Relaxed point defects in AgNaF2 (R-3m)

Each is one defect in a periodic cell, named by the atoms that it adds and removes. Nearby atoms may have rearranged, and its site needn't be the most stable one. Unless it was free, the lattice is the bulk crystal's, which may come from another functional.

Cd in place of one Ag atom (Ag15CdF32Na16, charge +1), relaxed in r2SCAN:
64
Lattice="6.496 -3.7505 -5.8292 0 7.501 -5.8292 6.496 3.7505 5.8292" pbc="T T T"
F 6.502 3.758 -7.635
Ag 6.498 1.965 -5.899
Ag 4.947 4.65 -5.898
Ag 8.05 4.65 -5.897
Cd 6.497 -3.743 -5.827
Ag 4.755 -0.726 -5.835
Ag 3.253 1.88 -5.833
Ag 1.748 4.481 -5.834
F 4.943 -2.846 -4.436
F 0.006 5.704 -4.433
F 6.497 0.053 -4.278
F 3.288 5.605 -4.276
F 9.71 5.608 -4.274
F 4.861 2.811 -4.225
F 8.133 2.811 -4.225
F 6.498 5.641 -4.221
F 3.196 0.014 -4.122
F 9.802 0.014 -4.121
F 1.61 2.764 -4.122
F 11.389 2.762 -4.12
F 4.912 8.484 -4.119
F 8.084 8.486 -4.119
Na 6.496 -1.842 -3.038
Na 1.648 6.552 -3.035
Na 11.357 6.559 -3.035
Na 3.251 -1.874 -2.918
Na 4.875 0.952 -2.918
Na 8.119 0.951 -2.921
Na 3.26 3.75 -2.913
Na 6.494 3.746 -2.916
Na 9.739 3.749 -2.916
Na 0.002 3.752 -2.917
Na 4.878 6.559 -2.918
Na 8.117 6.562 -2.917
Na 11.354 0.949 -2.804
Na 1.65 0.954 -2.803
Na 6.496 9.362 -2.804
F 4.912 -0.974 -1.715
F 8.085 -0.974 -1.717
F 1.609 4.745 -1.714
F 11.389 4.747 -1.717
F 3.195 7.491 -1.714
F 9.804 7.492 -1.716
F 3.288 1.898 -1.555
F 6.498 1.86 -1.61
F 9.712 1.895 -1.56
F 4.862 4.699 -1.611
F 8.134 4.698 -1.612
F 6.498 7.465 -1.56
F 1.562 -0.894 -1.407
F 0.005 1.8 -1.404
Ag 3.497 0.004 -0.001
Ag 6.502 0.004 -0.001
Ag 9.506 0.005 -0.002
Ag 1.749 3.027 -0.004
Ag 3.252 5.631 -0.001
Ag 4.754 8.233 -0.003
Ag 4.946 2.856 0.062
Ag 8.053 2.855 0.06
Ag 6.498 5.547 0.062
F 1.562 0.905 1.397
F 6.501 3.755 1.795
Na 3.25 1.876 2.913
F 4.943 2.855 4.426

Cd in place of one Ag atom (Ag15CdF32Na16, charge -1), relaxed in r2SCAN:
64
Lattice="6.496 -3.7505 -5.8292 0 7.501 -5.8292 6.496 3.7505 5.8292" pbc="T T T"
F 4.897 4.667 -9.758
F 8.068 4.658 -9.81
F 6.486 1.904 -9.748
Na 6.492 -0.013 -8.73
Na 8.123 2.814 -8.554
Na 6.499 5.638 -8.564
Na 4.863 2.812 -8.528
F 6.516 3.775 -7.216
Ag 10.004 7.481 -5.856
Ag 7.959 -1.184 -5.848
Ag 6.484 1.791 -5.753
Ag 8.256 4.784 -5.758
Ag 11.481 4.937 -5.846
Ag 2.96 7.476 -5.849
Cd 12.946 7.47 -5.847
Ag 4.782 4.742 -5.748
F 9.658 -0.038 -4.357
F 3.328 -0.036 -4.288
F 1.633 2.904 -4.279
F 11.354 2.916 -4.298
F 4.797 8.374 -4.35
F 8.198 8.374 -4.297
F 4.86 2.817 -4.171
F 8.117 2.826 -4.201
F 6.502 5.619 -4.19
F 6.483 -0.046 -4.139
F 3.201 5.643 -4.118
F 9.781 5.649 -4.077
Na 8.137 0.91 -2.97
Na 3.24 -1.871 -2.906
Na 4.865 0.929 -2.916
Na 6.494 3.75 -2.918
Na 9.748 3.748 -2.91
Na 3.228 3.759 -2.902
Na 4.861 6.591 -2.946
Na 8.119 6.571 -2.906
F 9.773 1.839 -1.755
F 3.204 1.851 -1.712
F 6.517 1.865 -1.673
F 4.876 4.709 -1.66
F 6.483 7.551 -1.738
F 8.201 -0.886 -1.586
F 8.109 4.682 -1.638
F 3.328 7.554 -1.574
F 4.801 -0.88 -1.54
F 1.628 4.598 -1.527
F 11.351 4.58 -1.515
F 9.644 7.544 -1.515
Ag 8.239 2.735 -0.091
Ag 4.808 2.768 -0.109
Ag 6.494 5.765 -0.083
Ag 6.521 -0.015 -0.021
Ag 11.472 2.544 0.002
Ag 9.733 5.623 0.009
Ag 3.249 5.655 -0.02
Ag 7.944 8.674 0.013
F 6.516 3.758 1.365
Na 6.49 1.865 2.693
Na 4.859 4.69 2.687
Na 8.121 4.688 2.721
Na 3.252 1.878 2.846
F 4.889 2.825 3.887
F 8.07 2.83 3.938
F 6.485 5.569 3.941
